Relaxed point defects in In2Ga7AlAs10 (P1)

Each is one defect in a periodic cell, named by the atoms that it adds and removes. Nearby atoms may have rearranged, and its site needn't be the most stable one. Unless it was free, the lattice is the bulk crystal's, which may come from another functional.

One As vacancy (Al3As29Ga21In6, charge +3), relaxed in r2SCAN+rVV10:
59
Lattice="-6.9927 -6.6621 0.0006 -3.4931 -0.0003 -10.1033 6.9928 -13.3243 -0.0013" pbc="T T T"
As -5.86 -10.869 -9.977
As 1.094 -10.891 -10.039
As -5.841 -4.255 -9.935
As -4.837 -14.18 -8.075
As 2.151 -14.132 -8.07
In -2.348 -13.387 -8.085
As -2.366 -10.755 -8.11
As -4.776 -7.56 -8.081
In -9.278 -7.178 -8.091
In -2.334 -6.639 -8.089
As -2.351 -3.993 -8.106
Ga -4.698 -10.015 -8.015
Ga 1.77 -9.87 -7.998
Ga -4.682 -3.261 -8.026
Ga -1.227 -9.989 -6.073
As -5.785 -4.236 -6.067
Ga -1.14 -3.36 -6.052
Al 1.17 -13.315 -5.999
As -5.848 -10.867 -6.034
As -1.13 -7.544 -5.955
Al -5.787 -6.71 -6.045
Al 1.131 -6.662 -6.013
As -1.107 -14.181 -5.919
As 1.093 -10.859 -5.943
As -8.06 -7.546 -5.865
Ga -0.904 -16.547 -5.648
As -2.439 -17.567 -4.153
As 2.362 -14.201 -4.066
As -2.401 -10.858 -4.143
Ga -4.672 -10.009 -4.068
As -4.619 -7.549 -4.076
As 2.362 -7.486 -4.069
As -2.371 -4.24 -4.15
Ga -4.611 -3.337 -4.083
Ga 4.641 -13.356 -3.991
Ga -2.358 -13.291 -4.005
Ga 2.326 -9.911 -4.037
Ga -2.336 -6.692 -4.022
As 1.243 -17.565 -2.102
Ga 1.201 -13.299 -2.113
As 1.298 -10.859 -2.05
Ga -5.793 -6.693 -2.129
Ga 1.22 -6.66 -2.073
In -1.177 -16.571 -2.024
As -1.138 -13.982 -2.009
In -1.162 -9.983 -2.011
As -1.111 -7.369 -2.025
As 1.311 -4.214 -2.031
In -1.135 -3.355 -2.022
As -1.132 -0.727 -2.001
Ga 2.619 -16.545 -0.457
As 2.373 -14.189 -0.154
As -4.563 -7.529 -0.21
As 2.367 -7.542 -0.12
Ga -2.377 -13.304 -0.021
Ga 4.65 -13.327 -0.031
Ga -4.618 -9.998 -0.026
Ga 2.3 -9.984 -0.012
Ga -2.287 -6.709 -0.014

One As vacancy (Al3As29Ga21In6, charge +2, atomic moments summing to 0.4 μB), relaxed in r2SCAN+rVV10:
59
Lattice="-6.9927 -6.6621 0.0006 -3.4931 -0.0003 -10.1033 6.9928 -13.3243 -0.0013" pbc="T T T"
Ga 1.17 -13.374 -10.092
Ga -8.14 -9.945 -10.078
As -5.882 -10.86 -9.982
As 1.096 -10.923 -10.047
As -5.81 -4.247 -9.933
As -4.837 -14.197 -8.079
As 2.27 -14.115 -8.064
In -2.351 -13.375 -8.084
As -2.37 -10.749 -8.114
As -4.785 -7.569 -8.076
In -2.342 -6.662 -8.088
In -9.271 -6.4 -8.065
As -2.34 -4.039 -8.101
Ga -4.708 -10.018 -8.017
Ga 1.825 -9.913 -8.01
Ga -4.625 -3.245 -8.023
Ga -1.22 -9.998 -6.078
As -5.765 -4.236 -6.073
Ga -1.155 -3.306 -6.095
Al 1.161 -13.374 -6.036
As -5.863 -10.865 -6.032
As 1.086 -10.899 -5.96
As -1.129 -7.555 -5.953
As -8.104 -7.5 -5.957
Al -5.806 -6.718 -6.033
Al 1.131 -6.669 -6.016
As -1.121 -14.249 -5.947
Ga -0.976 -16.659 -5.8
As -2.39 -10.892 -4.152
As -2.363 -4.223 -4.175
As -2.43 -17.595 -4.147
As 2.359 -14.21 -4.067
Ga -4.662 -10.023 -4.067
As -4.618 -7.559 -4.068
As 2.349 -7.515 -4.066
Ga -4.618 -3.339 -4.075
Ga 4.661 -13.39 -4.011
Ga -2.356 -13.339 -4.022
Ga 2.326 -9.96 -4.047
Ga -2.338 -6.68 -4.029
As 1.265 -17.592 -2.089
Ga 1.205 -13.334 -2.102
Ga -5.77 -6.727 -2.09
Ga 1.217 -6.653 -2.068
In -1.158 -16.606 -2.036
As -1.141 -14.01 -2.009
As 1.294 -10.885 -2.043
In -1.164 -9.989 -2.015
As -1.122 -7.366 -2.021
As 1.324 -4.197 -2.012
In -1.14 -3.354 -2.032
As -1.132 -0.734 -1.996
Ga 2.575 -16.606 -0.35
As 2.373 -14.223 -0.131
As 2.364 -7.555 -0.123
As -4.619 -7.476 -0.093
Ga -2.384 -13.306 -0.025
Ga 2.313 -9.997 -0.015
Ga -2.32 -6.71 -0.007

Ga in place of one As atom (Al3As29Ga22In6, charge -1, atomic moments summing to 0.6 μB), relaxed in r2SCAN+rVV10:
60
Lattice="-6.9927 -6.6621 0.0006 -3.4931 -0.0003 -10.1033 6.9928 -13.3243 -0.0013" pbc="T T T"
Ga -1.101 -16.708 -10.092
Ga -5.842 -13.327 -10.087
Ga 1.139 -13.328 -10.076
As -5.858 -10.881 -9.983
As 1.082 -10.877 -9.956
As -5.83 -4.24 -9.981
In -9.326 -6.561 -8.167
Ga -2.377 -17.318 -8.058
As -4.837 -14.19 -8.059
As 2.21 -14.225 -8.07
In -2.355 -13.351 -8.056
As -2.364 -10.71 -8.107
As -4.807 -7.544 -8.069
In -2.342 -6.668 -8.089
As -2.353 -4.047 -8.109
Ga -4.7 -10 -8.011
Ga 2.341 -9.995 -8.029
Ga -4.699 -3.345 -8.003
Ga -1.116 -16.616 -6.15
Ga -1.155 -10.014 -6.079
Ga -1.155 -3.317 -6.089
Al 1.178 -13.31 -6.041
As -5.864 -10.858 -6.029
As 1.133 -10.847 -6.047
As -8.133 -7.537 -5.983
Al -5.86 -6.666 -6.036
Al 1.147 -6.664 -6.03
As -5.826 -4.195 -5.995
As -1.084 -14.167 -5.906
As -1.123 -7.552 -5.941
As -2.351 -17.522 -4.183
As -2.4 -10.868 -4.16
As 2.368 -14.184 -4.063
Ga -4.66 -9.987 -4.072
Ga 2.358 -10.018 -4.087
As -4.645 -7.523 -4.079
As 2.367 -7.539 -4.081
As -2.351 -4.207 -4.148
Ga -4.613 -3.331 -4.065
Ga -2.336 -13.319 -4.006
Ga 4.661 -13.315 -4.042
Ga -2.347 -6.667 -4.025
Ga 1.205 -13.346 -2.067
As 1.293 -10.887 -2.055
Ga -5.772 -6.668 -2.074
Ga 1.216 -6.677 -2.099
As 1.318 -17.536 -2.034
In -1.166 -16.687 -1.995
As -1.143 -14.048 -1.989
In -1.158 -9.997 -2.028
As -1.131 -7.377 -2.015
As 1.314 -4.225 -2.046
In -1.129 -3.317 -2.01
As -1.14 -0.695 -2.003
As 2.372 -14.237 -0.109
As -4.605 -7.595 -0.145
As 2.37 -7.549 -0.133
Ga -4.628 -10.023 -0.019
Ga 2.329 -10.005 -0.024
Ga -2.351 -6.69 -0.011
